Relaxed structures: I4/mmm Sr4P2O(001) on Fd-3m Si(100)

5 cells of Sr4P2O(001) on 8 of Si(100), with [120] along [001]; the film is strained by +1.3% and +1.3% in the plane and −0.5% along its normal. The learned potential PET-MAD placed the film on the substrate, for up to three pairs of terminations. DFT then relaxed up to 6 Å on each side of the interface, with the rest of the substrate held and the rest of the film rigid, and the same atoms of each slab alone.

The strained slab of I4/mmm Sr4P2O(001) alone (15 O, 30 P and 60 Sr atoms), relaxed in r2SCAN+rVV10:
105
Lattice="7.6806 7.6806 0 -7.6806 7.6806 0 0 0 34.56" pbc="T T F"
Sr -0.137 5.768 6.65
Sr -4.759 7.299 6.645
Sr -3.196 11.903 6.645
Sr 6.008 8.85 6.65
Sr 1.41 10.327 6.65
P 1.407 2.665 7.198
P -3.195 4.195 7.2
P 2.935 7.285 7.199
P -1.658 8.81 7.198
P -0.133 13.424 7.199
O -0.131 5.746 9.198
O -4.741 7.282 9.186
O 6.013 8.82 9.201
O 1.406 10.351 9.198
O -3.202 11.891 9.186
Sr -0.893 3.442 9.313
Sr 2.174 4.976 9.301
Sr -2.439 6.508 9.303
Sr 5.246 6.516 9.303
Sr -7.046 8.046 9.31
Sr 0.635 8.049 9.323
Sr -3.968 9.585 9.304
Sr 3.71 9.587 9.317
Sr -0.898 11.123 9.303
Sr 2.172 12.656 9.299
P 1.407 2.673 11.484
P -3.202 4.209 11.484
P 2.943 7.281 11.484
P -1.666 8.817 11.484
P -0.13 13.426 11.484
Sr -0.131 5.745 12.124
Sr -4.74 7.281 12.124
Sr 6.013 8.817 12.124
Sr 1.405 10.354 12.124
Sr -3.203 11.89 12.124
Sr 1.404 2.673 14.506
Sr -3.204 4.209 14.506
Sr 2.94 7.281 14.506
Sr -1.668 8.817 14.506
Sr -0.132 13.425 14.506
P -0.132 5.743 15.146
P -4.74 7.279 15.146
P 6.013 8.815 15.146
P 1.404 10.351 15.146
P -3.204 11.887 15.146
O 1.404 2.673 17.281
Sr -0.9 3.441 17.283
O -3.205 4.209 17.281
Sr 2.172 4.977 17.282
Sr -2.437 6.513 17.282
Sr 5.245 6.513 17.283
O 2.94 7.281 17.281
Sr -7.045 8.049 17.282
Sr 0.636 8.049 17.283
O -1.669 8.817 17.281
Sr -3.972 9.585 17.283
Sr 3.708 9.585 17.282
Sr -0.901 11.121 17.282
Sr 2.173 12.657 17.283
O -0.132 13.426 17.281
P -0.13 5.745 19.419
P -4.738 7.281 19.419
P 6.015 8.817 19.419
P 1.407 10.353 19.419
P -3.202 11.89 19.419
Sr 1.405 2.673 20.06
Sr -3.203 4.209 20.06
Sr 2.941 7.281 20.06
Sr -1.667 8.817 20.06
Sr -0.131 13.426 20.06
Sr -0.132 5.745 22.441
Sr -4.74 7.281 22.441
Sr 6.013 8.817 22.441
Sr 1.404 10.353 22.441
Sr -3.204 11.889 22.441
P 1.404 2.671 23.082
P -3.204 4.207 23.082
P 2.941 7.279 23.082
P -1.668 8.815 23.082
P -0.132 13.424 23.082
Sr -0.902 3.441 25.269
Sr 2.171 4.977 25.271
Sr -2.438 6.513 25.271
Sr 5.242 6.513 25.269
Sr -7.046 8.049 25.271
Sr 0.634 8.049 25.269
Sr -3.975 9.585 25.269
Sr 3.707 9.585 25.271
Sr -0.902 11.122 25.271
Sr 2.17 12.658 25.269
O -0.133 5.744 25.377
O -4.742 7.28 25.377
O 6.011 8.816 25.377
O 1.403 10.352 25.377
O -3.205 11.889 25.377
P 1.404 2.665 27.395
P -3.205 4.201 27.395
P 2.94 7.273 27.395
P -1.668 8.809 27.395
P -0.132 13.418 27.395
Sr -0.134 5.759 27.958
Sr -4.743 7.295 27.958
Sr 6.01 8.831 27.958
Sr 1.402 10.367 27.958
Sr -3.207 11.903 27.958
